Relaxed structures: MgS/MgS0.75Te0.25 on MgS0.875Te0.125(001)

Each layer is strained to the substrate's lattice, and an alloy is one quasirandom cell.

Bulk MgS, strained in its (001) plane (MgS), relaxed in r2SCAN+rVV10:
{"group": "Imm2", "cell": {"a": 4.064, "b": 4.064, "c": 5.508}, "sites": [["Mg", "2b", 0, 0.5, 0.1248], ["S", "2a", 0, 0, 0.8751]]}

Bulk MgS0.75Te0.25, strained in its (001) plane (16 Mg, 12 S and 4 Te atoms), relaxed in r2SCAN+rVV10:
32
Lattice="8.1289 0 0 0 8.1289 0 0 0 11.9063" pbc="T T T"
Mg 0.188 4.058 0.596
Mg 3.879 4.063 0.645
Mg 0.031 0.027 0.741
Mg 4.03 8.128 0.783
S 2.005 0.025 2.18
S 6.123 0.045 2.161
S 2.007 4.021 2.193
Te 6.121 4.026 2.177
Mg 1.868 6.093 3.486
Mg 2.03 2.01 3.637
Mg 6.27 6.275 3.689
Mg 6.115 1.862 3.848
S 3.993 2.008 5.14
S 0.088 2.001 5.159
S 0.08 6.123 5.157
Te 3.996 6.108 5.156
Mg 0.176 4.063 6.548
Mg 0.179 8.127 6.597
Mg 3.876 0.171 6.735
Mg 3.896 3.883 6.715
S 1.989 0.018 8.237
Te 6.124 0.028 8.242
S 1.993 4.038 8.235
Te 6.141 4.057 8.228
Mg 2.038 6.118 9.639
Mg 2.005 2.007 9.663
Mg 6.094 2.054 10.046
Mg 6.095 6.1 10.007
S 0.101 2.002 11.208
S 3.947 1.997 11.221
S 0.108 6.139 11.209
S 3.961 6.129 11.22

A superlattice of the two layers (48 Mg, 42 S and 6 Te atoms), relaxed in r2SCAN:
96
Lattice="8.1289 0 0 0 8.1289 0 0 0 34.3828" pbc="T T T"
Mg 0.031 0.008 0.634
Mg 8.125 4.051 0.573
Mg 4.068 3.896 0.741
Mg 4.043 0.16 0.798
S 1.988 4.029 2.047
S 6.141 4.028 2.045
S 1.992 0.031 2.115
S 6.143 0.031 2.064
Mg 2.027 6.078 3.419
Mg 6.105 6.09 3.404
Mg 1.996 2.047 3.489
Mg 6.137 2.034 3.473
S 4.07 2.036 4.81
S 4.07 6.091 4.787
S 8.126 6.091 4.808
S 8.126 2.035 4.884
Mg 0 4.082 6.217
Mg 4.067 4.07 6.187
Mg 0.001 8.109 6.211
Mg 4.066 8.121 6.181
S 2.041 4.069 7.575
S 6.09 4.069 7.574
S 2.041 8.123 7.576
S 6.09 8.123 7.575
Mg 6.097 2.035 8.945
Mg 2.035 2.033 8.951
Mg 2.036 6.095 8.959
Mg 6.095 6.093 8.952
S 4.07 2.041 10.327
S 8.126 2.041 10.328
S 4.07 6.088 10.328
S 8.126 6.088 10.329
Mg 8.114 -0.001 11.692
Mg 4.069 4.068 11.717
Mg 8.127 4.066 11.724
Mg 4.082 8.127 11.684
S 2.039 8.122 13.023
S 2.039 4.073 13.102
S 6.093 4.073 13.11
S 6.093 8.122 13.086
Mg 2.053 1.993 14.417
Mg 2.039 6.139 14.446
Mg 6.079 2.025 14.467
Mg 6.092 6.106 14.495
S 0.024 1.989 15.775
S 4.043 1.985 15.847
S 0.024 6.146 15.845
S 4.043 6.143 15.866
Mg 0.14 4.036 17.095
Mg 3.923 4.059 17.157
Mg 4.076 0.006 17.336
Mg 8.118 0.044 17.269
S 2.001 0.038 18.67
S 6.131 0.053 18.742
S 2.003 4.019 18.656
Te 6.125 4.017 18.742
Mg 1.873 6.09 19.971
Mg 2.025 2.027 20.138
Mg 6.277 6.268 20.236
Mg 6.104 1.869 20.417
S 0.099 2.006 21.685
S 3.971 2.011 21.674
S 0.105 6.118 21.673
Te 3.984 6.11 21.672
Mg 0.174 4.064 23.074
Mg 0.197 8.124 23.106
Mg 3.9 3.89 23.242
Mg 3.884 0.167 23.262
S 1.995 0.021 24.758
Te 6.139 0.015 24.762
S 1.994 4.04 24.755
Te 6.141 4.059 24.764
Mg 2.006 2.012 26.179
Mg 2.034 6.115 26.15
Mg 6.093 2.038 26.567
Mg 6.094 6.1 26.554
S 0.107 1.999 27.726
S 3.94 1.994 27.74
S 0.118 6.138 27.739
S 3.945 6.135 27.743
Mg 0.204 4.051 29.023
Mg 3.848 4.064 29.06
Mg 0.05 0.03 29.174
Mg 4.005 0.002 29.217
S 6.118 0.048 30.55
Te 6.109 4.026 30.56
S 2 0.033 30.651
S 2.004 4.022 30.651
Mg 1.862 6.093 31.956
Mg 2.025 2.021 32.124
Mg 6.275 6.276 32.061
Mg 6.09 1.865 32.227
S 0.017 1.998 33.574
S 4.037 2 33.586
S 0.03 6.126 33.586
Te 4.041 6.118 33.573
